Relaxed structures: P-3m1 Sb2Te(0001) on I4/mmm Bi2O2Te(101)

8 cells of Sb2Te(0001) on 5 of Bi2O2Te(101), with [11-20] along [1-3-1]; the film is strained by +3.6% and −1.0% in the plane and −1.8% along its normal. The learned potential PET-MAD placed the film on the substrate, for up to three pairs of terminations. DFT then relaxed up to 6 Å on each side of the interface, with the rest of the substrate held and the rest of the film rigid, and the same atoms of each slab alone.

The interface (60 Bi, 60 O, 48 Sb and 54 Te atoms), relaxed in r2SCAN+rVV10:
222
Lattice="-5.9695 -6.6526 0 13.9289 -6.6526 0 0 0 53.76" pbc="T T F"
Bi 7.95 -11.806 7.437
Bi -1.999 -5.153 7.437
Bi 1.98 -5.154 7.437
Bi 5.96 -5.154 7.437
Bi 9.94 -5.154 7.437
O 5.968 -10.66 7.694
O 9.948 -10.66 7.694
O -0.001 -4.007 7.694
O 3.978 -4.007 7.694
O 7.958 -4.007 7.694
Te -3.979 -7.37 8.368
Te 0.001 -7.37 8.368
Te 3.98 -7.37 8.368
Te 7.96 -7.37 8.368
Te 11.939 -7.37 8.368
O 3.979 -11.046 9.484
O 7.959 -11.046 9.484
O -1.99 -4.393 9.484
O 1.989 -4.393 9.484
O 5.969 -4.393 9.484
Bi 1.988 -9.888 9.715
Bi 5.968 -9.888 9.715
Bi 9.947 -9.888 9.715
Bi -0.002 -3.235 9.715
Bi 3.978 -3.235 9.715
Bi 7.959 -12.829 11.034
Bi -1.99 -6.176 11.034
Bi 1.989 -6.176 11.034
Bi 5.969 -6.176 11.034
Bi 9.948 -6.176 11.034
O 5.971 -11.606 11.343
O -3.978 -4.953 11.343
O 0.002 -4.953 11.343
O 3.981 -4.953 11.343
O 7.961 -4.953 11.343
Te 0 -8.544 12.276
Te 3.98 -8.544 12.276
Te 7.959 -8.544 12.276
Te 11.939 -8.544 12.276
Te 1.99 -1.891 12.276
O 7.959 -12.168 13.226
O -1.99 -5.515 13.226
O 1.99 -5.515 13.226
O 5.969 -5.515 13.226
O 9.949 -5.515 13.226
Bi 5.97 -10.995 13.594
Bi 9.949 -10.995 13.594
Bi 0 -4.343 13.594
Bi 3.98 -4.343 13.594
Bi 7.959 -4.343 13.594
Bi -1.99 -7.283 14.757
Bi 1.99 -7.283 14.757
Bi 5.969 -7.283 14.757
Bi 9.949 -7.283 14.757
Bi 0 -0.63 14.757
O -3.98 -6.11 15.125
O 0 -6.11 15.125
O 3.98 -6.11 15.125
O 7.959 -6.11 15.125
O 11.939 -6.11 15.125
Te 3.98 -9.734 16.074
Te 7.959 -9.734 16.074
Te -1.99 -3.082 16.074
Te 1.99 -3.082 16.074
Te 5.969 -3.082 16.074
O -1.99 -6.705 17.023
O 1.99 -6.705 17.023
O 5.969 -6.705 17.023
O 9.949 -6.705 17.023
O 0 -0.053 17.023
Bi 5.969 -12.185 17.391
Bi -3.98 -5.533 17.391
Bi 0 -5.533 17.391
Bi 3.98 -5.533 17.391
Bi 7.959 -5.533 17.391
Bi -1.99 -8.473 18.555
Bi 1.99 -8.473 18.555
Bi 5.969 -8.473 18.555
Bi 9.949 -8.473 18.555
Bi 0 -1.821 18.555
O -3.98 -7.301 18.922
O 0 -7.301 18.922
O 3.98 -7.301 18.922
O 7.959 -7.301 18.922
O 11.939 -7.301 18.922
Te 3.98 -10.925 19.872
Te 7.959 -10.925 19.872
Te -1.99 -4.272 19.872
Te 1.99 -4.272 19.872
Te 5.97 -4.272 19.872
O -1.99 -7.896 20.821
O 1.99 -7.896 20.821
O 5.97 -7.896 20.821
O 9.949 -7.896 20.821
O 0 -1.243 20.821
Bi -3.98 -6.723 21.189
Bi 0 -6.723 21.189
Bi 3.98 -6.723 21.189
Bi 7.959 -6.723 21.189
Bi 11.939 -6.723 21.189
Bi 1.99 -9.664 22.352
Bi 5.969 -9.664 22.352
Bi 9.949 -9.664 22.352
Bi 0 -3.011 22.352
Bi 3.98 -3.011 22.352
O 0 -8.491 22.72
O 3.98 -8.491 22.72
O 7.959 -8.491 22.72
O 11.939 -8.491 22.72
O 1.99 -1.838 22.72
Te 7.963 -12.126 23.62
Te -1.973 -5.481 23.621
Te 2.006 -5.482 23.648
Te 9.946 -5.472 23.647
Te 5.975 -5.476 23.663
O 2.003 -9.072 24.619
O 5.969 -9.063 24.608
O 9.945 -9.048 24.59
O 0.008 -2.396 24.591
O 3.997 -2.411 24.609
Bi 3.972 -7.851 24.912
Bi 7.964 -7.853 24.905
Bi -0.014 -7.829 24.914
Bi 11.946 -7.833 24.9
Bi 1.985 -1.166 24.907
Bi 5.977 -10.792 26.239
Bi 9.961 -10.795 26.218
Bi 0.009 -4.112 26.224
Bi 3.983 -4.096 26.247
Bi 7.962 -4.111 26.256
O 7.968 -9.636 26.447
O -1.971 -2.968 26.42
O 3.984 -9.628 26.488
O 2.009 -2.95 26.452
O 5.977 -2.958 26.491
Te -5.931 -6.629 27.481
Te -1.944 -6.634 27.49
Te 2.027 -6.658 27.605
Te 9.971 -6.658 27.594
Te 5.996 -6.67 27.684
O 10.004 -10.049 28.229
O 0.026 -3.345 28.233
O 5.995 -10.062 28.27
O 1.977 -10.029 28.297
O 3.963 -3.338 28.275
Bi 7.939 -8.888 28.525
Bi 11.917 -8.863 28.493
Bi 1.999 -2.187 28.515
Bi 3.995 -8.874 28.558
Bi 0.034 -8.847 28.551
Sb 7.623 -12.912 31.386
Sb -2.076 -7.114 31.44
Sb 9.381 -5.417 31.351
Sb 5.172 -4.613 31.357
Sb 0.931 -3.792 31.44
Sb 10.58 -9.577 31.532
Sb 6.344 -8.735 31.549
Sb 2.144 -7.931 31.504
Sb 11.204 -7.064 32.938
Sb 7.012 -6.226 32.932
Sb 2.802 -5.434 32.934
Sb 1.484 -1.294 32.941
Sb 8.178 -10.467 32.994
Sb 3.948 -9.644 33.005
Sb -0.263 -8.812 32.969
Sb -1.471 -4.634 32.952
Sb 5.845 -11.303 35.265
Sb 8.83 -7.977 35.259
Sb 4.603 -7.149 35.26
Sb 0.376 -6.319 35.258
Sb -3.853 -5.485 35.259
Sb 7.586 -3.819 35.266
Sb 3.359 -2.988 35.26
Sb -0.87 -2.155 35.258
Sb 7.685 -12.989 36.763
Sb 10.669 -9.663 36.763
Sb 6.441 -8.831 36.763
Sb 2.213 -8 36.763
Sb -2.016 -7.168 36.763
Sb 9.426 -5.505 36.763
Sb 5.197 -4.673 36.763
Sb 0.969 -3.842 36.763
Te 8.237 -10.461 39.253
Te 4.009 -9.63 39.253
Te -0.219 -8.798 39.253
Te 11.222 -7.135 39.253
Te 6.994 -6.304 39.253
Te 2.765 -5.472 39.253
Te -1.463 -4.641 39.253
Te 1.522 -1.314 39.253
Sb 5.842 -11.304 40.917
Sb 8.827 -7.978 40.917
Sb 4.598 -7.146 40.917
Sb 0.37 -6.315 40.917
Sb -3.859 -5.483 40.917
Sb 7.583 -3.82 40.917
Sb 3.355 -2.988 40.917
Sb -0.874 -2.157 40.917
Te 7.711 -13.028 42.811
Te 10.696 -9.701 42.811
Te 6.468 -8.87 42.811
Te 2.239 -8.038 42.811
Te -1.989 -7.207 42.811
Te 9.452 -5.543 42.811
Te 5.224 -4.712 42.811
Te 0.996 -3.88 42.811
Sb 8.312 -10.573 44.751
Sb 4.084 -9.742 44.751
Sb -0.144 -8.91 44.751
Sb 11.297 -7.247 44.751
Sb 7.069 -6.415 44.751
Sb 2.84 -5.584 44.751
Sb -1.388 -4.752 44.751
Sb 1.597 -1.426 44.751
Te 5.938 -11.428 46.399
Te 8.923 -8.102 46.399
Te 4.694 -7.27 46.399
Te 0.466 -6.439 46.399
Te -3.763 -5.607 46.399
Te 7.679 -3.944 46.399
Te 3.45 -3.112 46.399
Te -0.778 -2.281 46.399

The strained slab of P-3m1 Sb2Te(0001) alone (48 Sb and 24 Te atoms), relaxed in r2SCAN+rVV10:
72
Lattice="-5.9695 -6.6526 0 13.9289 -6.6526 0 0 0 28" pbc="T T F"
Sb 7.682 -12.91 6.492
Sb 10.666 -9.582 6.492
Sb 6.439 -8.752 6.494
Sb 2.21 -7.92 6.495
Sb -2.019 -7.088 6.494
Sb 9.423 -5.426 6.493
Sb 5.195 -4.594 6.494
Sb 0.965 -3.761 6.494
Sb 8.279 -10.431 8.003
Sb 4.05 -9.599 8.004
Sb -0.179 -8.767 8.004
Sb 11.264 -7.104 8.003
Sb 7.035 -6.272 8.004
Sb 2.805 -5.44 8.003
Sb -1.424 -4.608 8.004
Sb 1.562 -1.282 8.004
Sb 5.887 -11.306 10.312
Sb 8.871 -7.98 10.312
Sb 4.643 -7.148 10.312
Sb 0.414 -6.317 10.312
Sb -3.814 -5.485 10.313
Sb 7.628 -3.822 10.312
Sb 3.399 -2.99 10.312
Sb -0.829 -2.159 10.312
Sb 7.728 -12.99 11.813
Sb 10.713 -9.664 11.813
Sb 6.484 -8.832 11.813
Sb 2.256 -8.001 11.813
Sb -1.972 -7.169 11.813
Sb 9.469 -5.506 11.813
Sb 5.241 -4.674 11.813
Sb 1.012 -3.843 11.813
Te 8.281 -10.462 14.303
Te 4.052 -9.631 14.303
Te -0.176 -8.799 14.303
Te 11.265 -7.136 14.303
Te 7.037 -6.304 14.303
Te 2.809 -5.473 14.303
Te -1.42 -4.641 14.303
Te 1.565 -1.315 14.303
Sb 5.885 -11.305 15.967
Sb 8.87 -7.979 15.967
Sb 4.641 -7.147 15.967
Sb 0.413 -6.315 15.967
Sb -3.815 -5.484 15.967
Sb 7.626 -3.821 15.967
Sb 3.398 -2.989 15.967
Sb -0.83 -2.158 15.967
Te 7.755 -13.028 17.86
Te 10.739 -9.702 17.86
Te 6.511 -8.871 17.86
Te 2.283 -8.039 17.86
Te -1.946 -7.207 17.86
Te 9.496 -5.544 17.86
Te 5.267 -4.713 17.86
Te 1.039 -3.881 17.86
Sb 8.356 -10.574 19.8
Sb 4.127 -9.743 19.8
Sb -0.101 -8.911 19.8
Sb 11.34 -7.248 19.8
Sb 7.112 -6.416 19.8
Sb 2.884 -5.585 19.8
Sb -1.345 -4.753 19.8
Sb 1.64 -1.427 19.8
Te 5.981 -11.429 21.448
Te 8.966 -8.103 21.448
Te 4.737 -7.271 21.448
Te 0.509 -6.44 21.448
Te -3.719 -5.608 21.448
Te 7.722 -3.945 21.448
Te 3.494 -3.113 21.448
Te -0.735 -2.282 21.448

The interface (60 Bi, 60 O, 48 Sb and 54 Te atoms), relaxed in r2SCAN+rVV10:
222
Lattice="-5.9695 -6.6526 0 13.9289 -6.6526 0 0 0 53.76" pbc="T T F"
Bi 7.95 -11.806 7.409
Bi -1.999 -5.153 7.409
Bi 1.98 -5.154 7.409
Bi 5.96 -5.154 7.409
Bi 9.94 -5.154 7.409
O 5.968 -10.66 7.665
O 9.948 -10.66 7.665
O -0.001 -4.007 7.665
O 3.978 -4.007 7.665
O 7.958 -4.007 7.665
Te -3.979 -7.37 8.339
Te 0.001 -7.37 8.339
Te 3.98 -7.37 8.339
Te 7.96 -7.37 8.339
Te 11.939 -7.37 8.339
O 3.979 -11.046 9.455
O 7.959 -11.046 9.455
O -1.99 -4.393 9.455
O 1.989 -4.393 9.455
O 5.969 -4.393 9.455
Bi 1.988 -9.888 9.686
Bi 5.968 -9.888 9.686
Bi 9.947 -9.888 9.686
Bi -0.002 -3.235 9.686
Bi 3.978 -3.235 9.686
Bi 7.959 -12.829 11.006
Bi -1.99 -6.176 11.006
Bi 1.989 -6.176 11.006
Bi 5.969 -6.176 11.006
Bi 9.948 -6.176 11.006
O 5.971 -11.606 11.314
O -3.978 -4.953 11.314
O 0.002 -4.953 11.314
O 3.981 -4.953 11.314
O 7.961 -4.953 11.314
Te 0 -8.544 12.248
Te 3.98 -8.544 12.248
Te 7.959 -8.544 12.248
Te 11.939 -8.544 12.248
Te 1.99 -1.891 12.248
O 7.959 -12.168 13.197
O -1.99 -5.515 13.197
O 1.99 -5.515 13.197
O 5.969 -5.515 13.197
O 9.949 -5.515 13.197
Bi 5.97 -10.995 13.565
Bi 9.949 -10.995 13.565
Bi 0 -4.343 13.565
Bi 3.98 -4.343 13.565
Bi 7.959 -4.343 13.565
Bi -1.99 -7.283 14.728
Bi 1.99 -7.283 14.728
Bi 5.969 -7.283 14.728
Bi 9.949 -7.283 14.728
Bi 0 -0.63 14.728
O -3.98 -6.11 15.096
O 0 -6.11 15.096
O 3.98 -6.11 15.096
O 7.959 -6.11 15.096
O 11.939 -6.11 15.096
Te 3.98 -9.734 16.045
Te 7.959 -9.734 16.045
Te -1.99 -3.082 16.045
Te 1.99 -3.082 16.045
Te 5.969 -3.082 16.045
O -1.99 -6.705 16.995
O 1.99 -6.705 16.995
O 5.969 -6.705 16.995
O 9.949 -6.705 16.995
O 0 -0.053 16.995
Bi 5.969 -12.185 17.362
Bi -3.98 -5.533 17.362
Bi 0 -5.533 17.362
Bi 3.98 -5.533 17.362
Bi 7.959 -5.533 17.362
Bi -1.99 -8.473 18.526
Bi 1.99 -8.473 18.526
Bi 5.969 -8.473 18.526
Bi 9.949 -8.473 18.526
Bi 0 -1.821 18.526
O -3.98 -7.301 18.893
O 0 -7.301 18.893
O 3.98 -7.301 18.893
O 7.959 -7.301 18.893
O 11.939 -7.301 18.893
Te 3.98 -10.925 19.843
Te 7.959 -10.925 19.843
Te -1.99 -4.272 19.843
Te 1.99 -4.272 19.843
Te 5.97 -4.272 19.843
O -1.99 -7.896 20.792
O 1.99 -7.896 20.792
O 5.97 -7.896 20.792
O 9.949 -7.896 20.792
O 0 -1.243 20.792
Bi -3.98 -6.723 21.16
Bi 0 -6.723 21.16
Bi 3.98 -6.723 21.16
Bi 7.959 -6.723 21.16
Bi 11.939 -6.723 21.16
Bi 1.99 -9.664 22.323
Bi 5.969 -9.664 22.323
Bi 9.949 -9.664 22.323
Bi 0 -3.011 22.323
Bi 3.98 -3.011 22.323
O 0 -8.491 22.691
O 3.98 -8.491 22.691
O 7.959 -8.491 22.691
O 11.939 -8.491 22.691
O 1.99 -1.838 22.691
Te 7.968 -12.129 23.616
Te -1.991 -5.473 23.619
Te 1.988 -5.469 23.599
Te 5.976 -5.471 23.585
Te 9.962 -5.476 23.596
O 5.977 -9.057 24.568
O 9.961 -9.07 24.581
O 1.987 -9.05 24.562
O 0.005 -2.417 24.584
O 3.975 -2.406 24.572
Bi 0.003 -7.845 24.879
Bi 3.98 -7.827 24.878
Bi 7.953 -7.829 24.886
Bi 11.931 -7.846 24.89
Bi 1.987 -1.203 24.885
Bi 5.973 -10.762 26.2
Bi 9.949 -10.767 26.218
Bi 0.003 -4.128 26.229
Bi 3.988 -4.138 26.213
Bi 7.969 -4.127 26.193
O 3.993 -9.611 26.406
O 7.968 -9.613 26.433
O 1.991 -2.977 26.449
O 5.978 -2.971 26.419
O -1.99 -2.973 26.455
Te 9.967 -6.653 27.492
Te 2.011 -6.646 27.504
Te 5.999 -6.635 27.45
Te -1.972 -6.662 27.604
Te 0.01 -0.015 27.58
O 2.03 -10.019 28.195
O 5.97 -9.997 28.213
O 9.925 -10.015 28.247
O 4.011 -3.389 28.226
O -0.007 -3.382 28.255
Bi -0.007 -8.872 28.489
Bi 3.983 -8.852 28.474
Bi 7.98 -8.853 28.498
Bi -1.971 -2.214 28.519
Bi 1.995 -2.221 28.516
Te 6.787 -10.744 31.436
Te 5.49 -6.599 31.413
Te 1.264 -5.737 31.39
Te -2.925 -4.901 31.394
Te 2.523 -9.884 31.504
Te 9.735 -7.427 31.456
Te 4.242 -2.377 31.532
Te 0.032 -1.568 31.511
Sb 8.625 -12.366 33.113
Sb 11.525 -9.114 33.121
Sb 7.322 -8.269 33.074
Sb 3.112 -7.399 33.063
Sb -1.099 -6.541 33.074
Sb 4.392 -11.552 33.164
Sb 6.093 -4.088 33.186
Sb 1.823 -3.282 33.165
Te 9.208 -9.953 35.045
Te 4.969 -9.136 35.033
Te 12.208 -6.621 35.037
Te 7.978 -5.789 35.027
Te 0.736 -8.312 35.051
Te -3.476 -7.47 35.059
Te 3.747 -4.956 35.054
Te -0.487 -4.124 35.063
Sb 6.846 -10.836 36.991
Sb 2.617 -10.005 36.991
Sb 9.831 -7.51 36.991
Sb 5.602 -6.678 36.991
Sb 1.374 -5.847 36.991
Sb -2.854 -5.015 36.991
Sb 4.359 -2.52 36.991
Sb 0.13 -1.689 36.991
Te 7.435 -8.351 38.654
Te 3.207 -7.519 38.654
Te -1.022 -6.687 38.654
Te -5.25 -5.856 38.654
Te 10.42 -5.024 38.654
Te 6.191 -4.193 38.654
Te 1.963 -3.361 38.654
Te -2.265 -2.529 38.654
Sb 9.232 -9.98 41.145
Sb 5.004 -9.148 41.145
Sb 0.775 -8.317 41.145
Sb -3.453 -7.485 41.145
Sb 12.217 -6.654 41.145
Sb 7.988 -5.822 41.145
Sb 3.76 -4.99 41.145
Sb -0.468 -4.159 41.145
Sb 6.848 -10.836 42.625
Sb 2.62 -10.004 42.625
Sb 9.833 -7.51 42.625
Sb 5.605 -6.678 42.625
Sb 1.376 -5.846 42.625
Sb -2.852 -5.015 42.625
Sb 4.361 -2.52 42.625
Sb 0.132 -1.689 42.625
Sb 7.45 -8.386 44.914
Sb 3.221 -7.554 44.914
Sb -1.007 -6.723 44.914
Sb -5.236 -5.891 44.914
Sb 10.434 -5.059 44.914
Sb 6.206 -4.228 44.914
Sb 1.978 -3.396 44.914
Sb -2.251 -2.565 44.914
Sb 9.296 -10.07 46.404
Sb 5.067 -9.238 46.404
Sb 0.839 -8.407 46.404
Sb -3.389 -7.575 46.404
Sb 12.281 -6.744 46.404
Sb 8.052 -5.912 46.404
Sb 3.824 -5.08 46.404
Sb -0.405 -4.249 46.404

The strained slab of P-3m1 Sb2Te(0001) alone (48 Sb and 24 Te atoms), relaxed in r2SCAN+rVV10:
72
Lattice="-5.9695 -6.6526 0 13.9289 -6.6526 0 0 0 28" pbc="T T F"
Te 6.772 -10.722 6.52
Te 2.544 -9.89 6.521
Te 9.757 -7.396 6.52
Te 5.528 -6.564 6.521
Te 1.3 -5.732 6.52
Te -2.928 -4.901 6.52
Te 4.284 -2.406 6.52
Te 0.056 -1.574 6.519
Sb 8.615 -12.398 8.166
Sb 4.387 -11.567 8.166
Sb 11.6 -9.072 8.166
Sb 7.371 -8.24 8.166
Sb 3.143 -7.408 8.166
Sb -1.086 -6.577 8.166
Sb 6.127 -4.082 8.166
Sb 1.899 -3.251 8.166
Te 9.228 -9.957 10.103
Te 5 -9.125 10.103
Te 0.771 -8.293 10.103
Te -3.458 -7.462 10.103
Te 12.213 -6.631 10.103
Te 7.984 -5.798 10.103
Te 3.755 -4.967 10.103
Te -0.473 -4.136 10.103
Sb 6.862 -10.838 12.035
Sb 2.634 -10.007 12.035
Sb 9.847 -7.512 12.035
Sb 5.619 -6.68 12.035
Sb 1.39 -5.849 12.035
Sb -2.838 -5.017 12.035
Sb 4.375 -2.522 12.035
Sb 0.147 -1.691 12.035
Te 7.452 -8.353 13.698
Te 3.223 -7.521 13.698
Te -1.005 -6.689 13.698
Te -5.234 -5.858 13.698
Te 10.436 -5.026 13.698
Te 6.208 -4.195 13.698
Te 1.98 -3.363 13.698
Te -2.249 -2.532 13.698
Sb 9.249 -9.982 16.189
Sb 5.02 -9.15 16.189
Sb 0.792 -8.319 16.189
Sb -3.437 -7.487 16.189
Sb 12.233 -6.656 16.189
Sb 8.005 -5.824 16.189
Sb 3.777 -4.992 16.189
Sb -0.452 -4.161 16.189
Sb 6.865 -10.838 17.669
Sb 2.636 -10.007 17.669
Sb 9.85 -7.512 17.669
Sb 5.621 -6.68 17.669
Sb 1.393 -5.849 17.669
Sb -2.836 -5.017 17.669
Sb 4.377 -2.522 17.669
Sb 0.149 -1.691 17.669
Sb 7.466 -8.388 19.958
Sb 3.238 -7.556 19.958
Sb -0.991 -6.725 19.958
Sb -5.219 -5.893 19.958
Sb 10.451 -5.061 19.958
Sb 6.223 -4.23 19.958
Sb 1.994 -3.398 19.958
Sb -2.234 -2.567 19.958
Sb 9.312 -10.072 21.448
Sb 5.084 -9.241 21.448
Sb 0.856 -8.409 21.448
Sb -3.373 -7.577 21.448
Sb 12.297 -6.746 21.448
Sb 8.069 -5.914 21.448
Sb 3.84 -5.083 21.448
Sb -0.388 -4.251 21.448
